Relaxed structures: amorphous Si80Ca20 oxynitride with 52% N

A learned potential made each cell by melting and quenching, and DFT then relaxed it at 0 K.

A cell of the glass, with its volume free (Ca8N30O27Si32), relaxed in r2SCAN+rVV10:
97
Lattice="10.8357 0 0 0 10.8357 0 0 0 10.8357" pbc="T T T"
N 4.58 8.238 0.032
N 8.176 9.777 0.092
N 1.126 2.578 0.191
Si 10.441 7.497 0.195
Si 8.079 2.639 0.305
N 1.25 8.016 0.269
N 7.145 4.149 0.503
O 0.148 5.907 0.608
Si 1.363 9.655 0.589
Si 5.224 1.164 0.677
N 9.383 1.391 0.812
Si 10.421 2.792 0.945
O 2.865 10.119 0.88
O 3.816 1.95 0.952
N 3.094 6.115 1.159
N 7.153 7.549 1.162
Si 1.508 6.671 1.299
Si 4.187 9.28 1.296
N 6.526 1.97 1.413
Si 2.319 2.412 1.403
O 5.262 10.518 1.386
Si 8.133 8.895 1.649
N 9.672 7.931 1.724
Ca 8.576 5.782 1.806
Si 6.375 3.592 1.961
O 5.008 4.408 2.116
O 0.573 9.817 2.05
N 2.338 3.814 2.363
Si 3.553 5.013 2.361
O 1.678 1.334 2.463
N 10.185 3.387 2.495
O 1.128 7.161 2.815
O 4.04 8.621 2.804
Si 0.029 8.436 2.931
N 8.11 9.893 2.948
Ca 9.807 0.463 3.21
N 7.401 3.958 3.276
Ca 6.271 0.055 3.548
Si 9.063 3.479 3.672
O 3.578 0.046 3.799
Si 2.307 1.029 3.927
O 3.32 5.239 4.017
Si 2.311 3.902 4.082
Si 3.833 9.325 4.292
N 10.694 8.888 4.54
N 5.618 2.078 4.673
N 8.587 2.22 4.738
N 2.885 2.425 4.657
O 9.358 5 4.694
O 1.108 0.375 4.79
Si 6.995 2.953 4.752
O 1.019 4.166 5.02
O 5.178 9.379 5.148
O 2.533 8.962 5.198
Si 1.043 9.688 5.477
Si 4.273 2.261 5.638
Si 10.695 4.838 5.9
N 6.915 4.108 6.069
Si 8.345 5.023 6.233
O 0.433 6.196 6.534
Ca 9.939 8.018 6.599
N 4.103 3.784 6.718
N 8.127 6.608 6.742
N 4.099 1.24 7.021
N 9.596 4.106 6.965
Ca 9.069 1.772 7.117
Si 5.631 4.406 7.127
N 0.648 9.81 7.122
Ca 5.287 10.106 7.241
Ca 2.445 5.591 7.43
O 6.834 0.923 7.503
O 5.596 5.993 7.525
Si 4.016 2.569 8.018
Si 7.075 6.649 8.031
O 0.433 1.474 8.495
Si 0.238 10.601 8.535
O 1.06 4.078 8.602
N 5.707 3.375 8.715
Si 6.466 1.696 8.848
N 9.347 10.388 8.825
O 7.56 5.317 8.992
N 6.961 8.072 9.029
Ca 10.01 5.192 9.054
O 2.955 2.489 9.196
O 2.924 6.518 9.242
Si 1.322 2.666 9.299
Si 8.525 8.859 9.517
N 9.636 7.583 9.586
N 7.915 1.787 9.674
O 5.377 0.959 9.865
Si 6.36 4.679 9.943
O 0.865 10.383 10.065
Si 8.814 0.394 10.326
N 5.406 5.99 10.313
Si 3.844 6.681 10.506
O 9.482 3.69 10.744
Si 6.174 7.553 10.671

A cell of the glass, with its volume free (Ca8N30O29Si33), relaxed in r2SCAN+rVV10:
100
Lattice="10.6175 0 0 0 10.6175 0 0 0 10.6175" pbc="T T T"
Ca 4.1 2.769 0.023
Si 4.246 6.22 0.036
N 7.947 5.564 0.137
N 2.997 5.092 0.388
Si 6.866 6.68 0.732
Si 5.396 8.975 0.721
Si 1.504 10.27 0.656
Si 0.647 7.537 0.757
N 4.08 7.861 0.815
O 5.541 5.756 1.02
N 0.103 0.516 1.081
N 9.629 7.528 1.114
Ca 0.757 2.864 1.238
O 6.922 3.355 1.217
Si 9.133 10.487 1.313
Si 8.448 2.657 1.359
O 8.096 1.114 1.567
O 2.788 2.176 1.813
O 1.686 7.377 2.049
Si 2.998 8.411 2.048
N 2.606 10.088 2.029
O 5.779 9.493 2.213
O 7.375 7.033 2.252
N 9.376 3.442 2.48
Si 8.846 7.807 2.531
N 8.467 9.481 2.633
Si 3.033 0.957 2.849
Ca 7.257 4.885 2.908
Ca 3.004 5.396 2.886
O 4.601 1.167 3.303
Si 6.91 9.594 3.387
N 3.578 8.008 3.592
O 1.148 3.49 3.681
O 5.132 5.848 3.771
Si 10.064 3.533 4.018
N 9.232 7.262 4.109
Si 4.994 7.329 4.334
O 6.674 0.267 4.36
N 2.267 1.194 4.451
N 6.49 8.186 4.459
O 3.578 3.77 4.59
O 6.522 3.943 4.727
Si 5.203 0.791 4.779
O 1.458 6.721 4.787
Si 2.139 2.882 4.854
N 9.844 4.855 4.943
O 9.676 2.235 4.97
Si 10.426 6.375 5.038
Si 2.647 7.838 5.019
Si 7.951 7.659 5.226
Si 5.016 3.687 5.44
O 4.266 10.22 5.403
Si 2.688 0.065 5.735
O 1.975 9.164 5.712
O 4.048 7.332 5.804
O 8.51 9.019 5.838
N 4.998 2.04 5.982
Si 7.093 4.737 6.169
O 1.663 3.449 6.305
N 7.728 6.356 6.423
Si 9.014 2.279 6.46
O 8.135 0.891 6.642
O 10.298 6.947 6.617
O 7.927 3.494 6.729
N 5.463 4.754 6.708
Si 8.592 9.976 7.124
N 2.586 0.899 7.167
Si 3.949 1.853 7.403
Si 9.079 6.42 7.615
Ca 5.328 7.914 7.728
O 10.104 9.892 7.682
N 9.93 2.338 7.818
Si 2.053 4.056 7.797
N 3.65 3.408 8.117
N 1.994 5.683 8.197
Ca 1.249 8.069 8.167
N 7.297 9.585 8.182
Si 5.018 4.585 8.372
O 3.587 9.113 8.503
Ca 0.708 0.805 8.603
O 4.734 1.053 8.633
N 9.403 5.111 8.625
Ca 7.16 1.33 8.802
Si 9.956 3.531 8.953
N 8.968 7.503 8.985
N 4.809 6.107 9.073
N 6.108 3.594 9.28
Si 3.841 10.429 9.34
N 1.089 3.541 9.371
Si 7.953 8.808 9.513
Si 1.718 5.189 9.821
O 2.521 0.511 10.114
Si 9.409 6.237 10.123
N 8.837 3.043 10.289
Si 7.345 4.03 10.303
O 8.64 9.968 10.443
N 6.65 8.14 10.51
N 1.267 8.81 10.476
O 4.966 10.319 10.55
N 0.463 6.04 10.55

A cell of the glass, with its volume free (Ca8N30O27Si32), relaxed in r2SCAN+rVV10:
97
Lattice="10.6271 0 0 0 10.6271 0 0 0 10.6271" pbc="T T T"
N 7.189 9.526 0.021
N 8.841 5.81 0.055
O 3.76 3.309 0.224
O 1.241 9.013 0.152
N 5.675 1.25 0.252
O 4.085 7.805 0.665
N 9.855 0.053 0.858
Ca 3.157 10.007 0.877
O 6.524 6.046 1.12
Si 7.785 5.017 1.228
Si 8.277 9.971 1.201
Si 10.623 1.532 1.251
N 7.494 3.352 1.301
Si 0.075 9.26 1.291
Si 4.829 6.295 1.351
O 0.478 6.61 1.432
Si 9.483 6.756 1.414
N 9.201 8.433 1.556
Si 5.796 0.843 1.911
Si 3.883 3.312 1.901
O 1.293 0.896 2.064
N 7.514 0.657 2.246
O 5.01 10.002 2.223
O 4.511 4.844 2.258
O 9.713 2.234 2.426
O 1.117 8.917 2.521
Si 8.057 2.308 2.58
N 8.736 5.624 2.578
N 4.934 2.138 2.722
N 2.499 3.084 2.796
O 5.188 7.171 2.783
Si 1.178 7.273 2.796
O 2.579 6.663 3.084
Si 5.263 8.721 3.248
Si 1.856 1.656 3.441
O 6.849 8.927 3.532
N 10.578 7.027 3.986
N 3.081 0.541 4.079
N 7.727 2.804 4.145
Ca 6.028 5.303 4.199
Si 9.236 5.995 4.176
Ca 2.485 4.862 4.296
Si 4.239 1.754 4.356
O 4.246 8.814 4.498
O 9.303 9.332 4.564
Ca 9.497 1.07 4.789
N 0.893 1.936 4.793
Si 7.797 8.646 4.789
N 7.869 6.915 5.005
O 5.593 1.183 5.064
Si 0.045 8.353 5.107
Si 2.996 9.76 5.096
N 1.516 9.027 5.243
Si 6.788 2.255 5.409
N 3.454 2.794 5.622
N 9.476 5.167 5.749
O 4.343 5.352 5.709
O 7.046 9.324 6.045
O 6.032 3.526 6.14
O 1.497 5.839 6.149
Si 1.792 2.263 6.189
O 7.725 1.305 6.392
Si 8.726 6.561 6.479
Si 4.428 3.922 6.563
N 9.903 7.798 6.564
Si 0.292 4.979 6.705
Ca 3.128 7.177 6.742
N 3.511 9.85 6.777
O 0.906 3.501 6.903
Si 7.421 10.465 7.172
N 1.726 1.368 7.628
N 8.899 10.104 7.825
Si 9.985 8.879 7.889
Si 2.276 10.455 7.87
O 8.145 6.356 8.017
Si 4.607 9.585 8.125
N 3.946 3.985 8.16
N 0.96 9.428 8.231
N 6.068 10.496 8.234
O 10.423 5.14 8.322
N 4.812 7.963 8.555
Ca 9.994 1.171 8.892
Ca 1.838 3.382 9.145
Si 9.442 6.177 9.128
N 2.264 7.003 9.115
N 10.073 7.733 9.241
O 3.395 10.258 9.169
Si 1.124 8.138 9.384
N 7.867 1.567 9.606
O 6.209 3.811 9.716
Si 4.628 4.203 9.66
Si 3.806 7.174 9.708
Si 6.73 0.285 9.803
Ca 6.766 7.463 9.752
N 4.506 5.747 10.313
Si 6.864 2.548 10.496
O 0.408 2.358 10.579

A cell of the glass, with its volume free (Ca8N30O27Si32), relaxed in r2SCAN+rVV10:
97
Lattice="10.5982 0 0 0 10.5982 0 0 0 10.5982" pbc="T T T"
Si 0.351 5.769 0.109
N 2.12 5.959 0.059
O 5.245 10.379 0.138
O 0.169 4.112 0.177
Si 2.947 4.453 0.323
Ca 5.371 6.378 0.292
N 7.056 4.303 0.802
N 7.797 9.935 1.24
Si 4.472 0.033 1.547
O 3.526 1.346 1.513
O 0.881 2.269 1.479
N 10.286 6.367 1.59
Si 1.823 9.201 1.56
O 3.44 9.424 1.74
Ca 9.614 0.892 1.99
N 2.791 3.911 1.98
N 6.255 7.587 2.14
Si 2.371 2.258 2.191
Si 7.126 3.671 2.328
O 1.95 7.762 2.336
Si 6.901 9.134 2.52
N 0.926 10.165 2.576
O 6.037 2.469 2.7
Ca 10.529 4.105 2.671
Si 0.634 6.949 2.847
N 5.585 10.381 2.816
N 4.303 5.968 2.987
Si 5.918 6.221 3.033
N 8.522 3.084 3.164
Si 3.042 4.911 3.342
N 6.96 5.041 3.553
Si 5.923 1.205 3.723
O 2.085 1.933 3.73
N 1.437 5.722 3.745
Ca 3.87 8.218 3.761
O 10.514 8.03 3.959
Si 0.309 9.685 4.047
O 9.537 0.001 4.136
N 7.527 8.873 4.062
Si 8.003 4.027 4.494
O 4.574 1.549 4.55
Si 8.124 10.164 4.907
N 7.095 0.914 4.97
N 2.939 4.184 4.957
O 9.208 5.042 5.081
Si 1.927 2.766 5.155
Ca 8.542 7.222 5.248
N 0.3 3.029 5.346
Si 2.038 5.657 5.391
N 3.072 6.963 5.611
N 0.886 9.894 5.768
N 7.157 3.469 5.919
Si 4.253 1.178 6.077
Si 10.303 4.295 6.196
O 3.701 10.158 6.22
N 2.631 1.746 6.385
Si 6.988 1.827 6.454
N 8.623 9.585 6.46
Si 2.149 0.093 6.623
N 0.928 5.386 6.688
O 10.327 7.619 6.846
Si 10.274 9.239 6.846
O 7.089 5.984 6.901
N 5.45 1.532 7.193
Si 3.586 7.035 7.167
O 5.077 7.938 7.236
Si 7.548 4.424 7.287
N 8.381 1.493 7.516
N 9.2 4.161 7.532
O 4.56 5.735 7.79
Si 0.627 6.628 7.868
Si 5.954 6.679 7.895
Si 8.472 10.433 8.021
N 2.21 7.329 8.177
Si 9.381 2.666 8.331
O 2.111 10.388 8.252
Ca 4.234 3.433 8.351
N 10.13 9.868 8.442
O 0.355 2.502 8.639
Ca 4.862 9.768 8.561
O 6.749 3.879 8.65
N 7.31 9.939 9.096
O 6.721 6.971 9.242
N 10.364 6.507 9.303
Si 0.932 10.153 9.408
O 8.806 2.757 9.863
Si 2.502 7.496 9.877
O 4.049 7.912 9.921
O 2.388 3.112 10.047
Si 7.261 3.224 10.17
O 0.657 0.845 10.339
Si 0.823 2.593 10.28
O 4.411 4.498 10.304
Ca 8.604 7.877 10.269
O 6.673 1.722 10.462
N 1.508 8.904 10.477
Si 6.911 0.076 10.564

A cell of the glass, with its volume free (Ca8N30O29Si33), relaxed in r2SCAN+rVV10:
100
Lattice="10.8787 0 0 0 10.8787 0 0 0 10.8787" pbc="T T T"
O 9.077 7.545 0.244
O 3.921 6.893 0.275
O 2.071 10.411 0.301
N 6.36 6.08 0.422
O 10.678 5.523 0.646
N 2.282 4.398 0.705
N 4.276 1.212 0.8
N 9.091 10.32 0.838
Si 10.045 0.814 1.137
N 0.539 8.46 1.192
Si 9.712 8.801 1.162
Si 3.276 5.788 1.283
O 6.837 1.407 1.414
O 7.095 3.977 1.471
Si 0.923 5.015 1.667
N 9.3 2.245 1.855
Si 5.332 0.907 1.995
Si 6.157 5.417 1.98
N 1.965 6.337 2.222
Ca 2.826 2.442 2.337
Si 7.7 2.503 2.265
N 4.486 5.188 2.35
N 0.44 0.964 2.515
Si 1.075 7.71 2.709
O 9.225 8.688 2.747
O 5.562 10.395 2.742
Ca 6.839 8.609 2.924
N 0.245 4.075 2.992
O 5.017 2.144 3.06
Si 10.479 2.421 3.1
N 6.906 6.251 3.122
O 2.942 0.5 3.413
Si 1.463 10.849 3.616
N 10.769 6.827 3.698
N 1.46 9.038 3.774
N 7.453 2.285 3.954
Si 4.11 4.777 3.997
O 2.817 3.88 4.118
Si 9.65 8.034 4.187
Si 10.581 5.183 4.299
Si 5.817 2.452 4.461
O 8.942 4.971 4.468
Si 7.694 6.007 4.534
O 9.984 2.147 4.624
N 5.561 4.102 4.655
N 8.228 7.598 4.837
Ca 4.448 10.411 4.795
O 5.784 8.667 4.987
N 1.121 0.043 5.35
Si 8.497 2.019 5.362
O 4.049 5.821 5.372
O 10.179 8.999 5.366
Si 0.89 9.225 5.472
O 5.285 1.486 5.607
O 0.274 4.933 5.779
Si 6.914 7.949 5.848
O 8.071 0.497 5.935
Si 5.482 5.15 5.98
N 6.768 6.205 6.074
Ca 2.308 4.377 6.411
O 8.374 3.04 6.567
O 2.369 2.21 6.699
Si 1.544 0.849 6.792
N 1.38 8.425 6.943
O 7.451 8.913 7.045
O 5.291 4.212 7.286
Si 7.554 10.629 7.308
O 2.701 10.657 7.391
Ca 9.628 4.517 7.616
Ca 4.434 1.753 7.669
O 4.3 8.739 7.707
Si 2.715 9.067 7.908
N 0.338 1 8.014
N 6.057 0.039 8.064
Si 0.582 7.991 8.511
N 8.625 10.643 8.589
Si 4.952 4.694 8.828
N 10.431 6.7 8.834
Si 5.186 9.661 8.791
N 3.371 4.306 8.918
O 5.302 6.28 8.922
Si 10.18 0.018 9.057
Ca 8.353 8.3 9.052
O 0.749 3.609 9.272
Si 0.732 1.945 9.396
N 2.125 8.282 9.354
N 10.811 9.361 9.48
O 3.99 10.562 9.509
O 6.066 3.872 9.763
N 8.599 5.033 9.861
N 2.335 1.918 10.004
Si 2.318 3.677 9.992
N 5.975 8.677 9.964
Si 9.769 6.156 10.337
Si 5.372 7.128 10.338
Ca 7.189 0.236 10.371
N 10.464 1.18 10.378
Si 3.218 0.574 10.634
Si 7.183 4.734 10.623
Si 1.273 9.122 10.627

A cell of the glass, with its volume free (Ca8N30O27Si32), relaxed in r2SCAN+rVV10:
97
Lattice="10.6008 0 0 0 10.6008 0 0 0 10.6008" pbc="T T T"
Si 2.675 4.009 0.011
N 10.063 5.299 0.057
Si 4.482 6.54 0.083
Si 7.679 1.682 0.219
Ca 7.848 9.029 0.225
N 6.14 6.808 0.403
N 9.157 0.933 0.595
N 4.051 4.872 0.648
N 3.544 7.761 0.669
O 1.623 3.736 1.153
N 7.759 4.735 1.422
Si 10.264 6.288 1.445
O 9.337 7.769 1.382
Ca 4.267 9.882 1.419
Ca 1.918 1.56 1.607
N 1.025 7.354 1.585
N 0.236 10.148 1.661
Si 6.737 6.061 1.8
N 6.975 2.053 1.871
Si 2.64 7.368 1.996
Si 9.762 0.826 2.234
Si 10.59 8.576 2.174
N 6.554 9.781 2.231
Si 4.136 4.744 2.422
Si 7.138 3.674 2.658
N 5.787 4.981 2.785
O 3.084 5.997 2.801
O 7.388 7.158 2.8
N 10.057 5.564 2.896
Si 7.048 0.622 2.986
N 0.048 2.015 2.964
O 3.485 0.893 3.098
O 2.742 8.654 3.124
O 8.633 0.337 3.293
Ca 1.296 4.157 3.308
Si 6.629 8.474 3.326
N 3.701 3.541 3.444
O 5.091 7.964 3.449
O 10.35 8.497 3.815
Si 3.333 2.093 4.219
N 7.593 3.567 4.267
Si 3.873 8.543 4.31
O 6.399 0.698 4.482
Si 10.084 5.93 4.474
Si 0.335 1.656 4.595
N 1.813 2.362 4.949
O 7.091 8.632 4.893
O 0.415 0.088 5.025
O 1.074 6.247 4.988
Ca 5.487 4.346 5.104
O 10.137 4.46 5.204
O 4.282 9.807 5.21
O 8.889 6.683 5.259
O 3.445 7.364 5.318
Si 10.52 9.226 5.263
Si 8.783 3.528 5.437
Si 5.298 0.412 5.648
N 4.458 1.925 5.62
O 9.718 2.167 5.616
Si 1.984 7.151 5.937
Si 8.045 7.891 5.975
O 1.141 8.532 6.166
O 9.245 9.001 6.262
Ca 1.217 3.488 6.81
N 8.237 4.137 7.022
N 3.743 4.285 7.041
Si 4.121 2.642 7.139
N 5.901 0.065 7.26
N 7.37 7.045 7.305
O 2.355 6.685 7.441
O 8.266 1.621 7.681
Si 8.526 5.751 7.732
O 2.924 1.775 7.865
O 5.629 2.581 7.948
N 10.187 6.102 8.015
Si 6.741 1.315 8.067
Si 3.314 5.511 8.129
Si 8.852 3.041 8.278
Ca 0.57 8.149 8.497
N 10.426 3.382 8.645
N 4.712 6.217 8.938
Si 6.421 6.905 8.93
Si 5.486 10.101 8.93
Si 0.259 4.954 9.13
O 6.178 8.608 9.147
N 2.073 4.93 9.264
N 7.636 5.65 9.272
Si 2.862 1.073 9.383
N 4.019 10.46 9.59
N 6.717 0.677 9.688
O 9.852 9.411 9.672
Ca 5.701 3.97 9.756
N 7.978 3.126 9.867
N 1.373 0.649 9.999
O 3.368 2.509 10.238
Si 8.451 4.705 10.505
Si 10.541 10.596 10.521
